Relaxed point defects in TiGe2O6 (Pmn21)

Each is one defect in a periodic cell, named by the atoms that it adds and removes. Nearby atoms may have rearranged, and its site needn't be the most stable one. Unless it was free, the lattice is the bulk crystal's, which may come from another functional.

One O vacancy (Ge28O83Ti14), relaxed in r2SCAN:
125
Lattice="-2.8949 0 -8.938 -8.6846 0 4.469 -8.6846 13.4611 8.938" pbc="T T T"
O -2.899 0.342 -7.575
Ti -4.39 1.248 -6.657
O -5.802 2.093 -5.758
Ge -8.683 3.455 -4.473
Ge -5.796 3.479 -4.456
O -10.132 2.616 -3.595
O -7.236 2.611 -3.604
O -4.344 2.62 -3.596
O -7.241 6.963 -3.625
O -8.704 0.316 -3.125
O -5.774 0.307 -3.135
O -2.896 0.307 -3.119
O -8.681 4.772 -3.084
O -5.794 4.782 -3.079
Ti -7.219 1.149 -2.281
Ti -10.083 1.242 -2.184
Ti -4.337 1.212 -2.234
Ge -10.131 5.642 -2.248
Ge -7.241 5.645 -2.237
O -11.579 6.503 -1.398
O -8.688 6.511 -1.396
O -11.583 2.102 -1.287
O -8.671 2.096 -1.292
O -5.791 2.083 -1.305
O -2.887 2.077 -1.292
O -13.032 4.331 -0.856
O -10.13 4.33 -0.857
O -7.236 4.329 -0.856
O -4.341 4.318 -0.86
O -13.014 8.677 -0.831
O -10.147 8.678 -0.831
Ge -11.581 3.477 0.005
Ge -8.681 3.478 0.007
Ge -5.79 3.458 -0.007
Ge -14.477 7.818 -0.003
Ge -11.581 7.797 0.011
Ge -8.683 7.818 -0.003
Ti -11.583 12.451 0.165
O -13.032 6.942 0.848
O -10.13 6.942 0.849
O -7.235 6.956 0.84
O -10.13 2.617 0.871
O -7.236 2.614 0.871
O -4.345 2.603 0.865
O -13 11.356 0.898
O -10.161 11.355 0.896
O -8.684 0.329 1.325
O -5.797 0.298 1.345
O -2.878 0.311 1.355
O -11.581 4.775 1.386
O -8.682 4.776 1.385
O -5.785 4.775 1.376
O -14.479 9.136 1.372
O -11.585 9.125 1.38
O -8.683 9.139 1.365
Ti -10.129 1.183 2.2
Ti -7.247 1.202 2.222
Ti -4.362 1.16 2.189
Ge -13.028 5.643 2.241
Ge -10.136 5.634 2.236
Ge -7.227 5.636 2.227
Ge -4.341 5.644 2.229
Ge -15.936 9.992 2.216
Ge -13.026 9.997 2.225
Ge -10.137 9.991 2.222
O -14.476 6.508 3.08
O -11.583 6.502 3.079
O -8.681 6.493 3.067
O -5.785 6.505 3.071
O -17.358 10.858 3.1
O -14.472 10.858 3.083
O -11.576 10.857 3.097
O -8.691 10.854 3.084
O -8.685 2.072 3.181
O -5.792 2.07 3.171
O -10.13 4.316 3.609
O -7.235 4.317 3.605
O -4.344 4.326 3.609
O -15.925 8.686 3.61
O -13.025 8.691 3.617
O -10.138 8.668 3.587
O -7.229 8.67 3.583
O -15.926 13.158 3.581
O -13.021 13.17 3.579
Ge -8.684 7.792 4.431
Ti -17.375 12.241 4.417
Ti -14.47 12.256 4.44
Ge -11.578 3.46 4.471
Ge -8.682 3.458 4.473
Ge -14.472 7.824 4.461
Ge -11.574 7.831 4.47
Ge -5.795 7.831 4.465
Ti -11.569 12.275 4.453
O -10.133 2.615 5.347
O -10.14 6.933 5.292
O -7.227 6.934 5.29
O -13.023 6.965 5.312
O -15.922 11.383 5.398
O -13.028 11.384 5.397
O -10.101 11.426 5.402
O -14.466 9.146 5.83
O -8.684 9.079 5.769
O -11.542 9.159 5.846
O -11.584 4.771 5.853
O -8.685 4.774 5.85
Ge -10.133 5.644 6.693
Ge -15.919 9.996 6.691
Ge -13.01 9.992 6.687
Ge -10.054 10.008 6.722
Ge -7.313 10.003 6.719
O -11.578 6.51 7.542
O -14.473 10.847 7.567
O -11.591 10.86 7.57
O -10.101 13.117 8.024
O -18.834 13.191 8.029
O -15.906 13.174 8.02
O -13.024 8.688 8.082
O -13.027 13.166 8.053
Ti -11.582 12.243 8.886
Ti -17.368 12.259 8.911
Ti -14.484 12.255 8.907
O -15.953 11.422 9.87
O -13.023 11.382 9.866
O -14.509 9.158 10.312
O -15.956 13.115 12.492
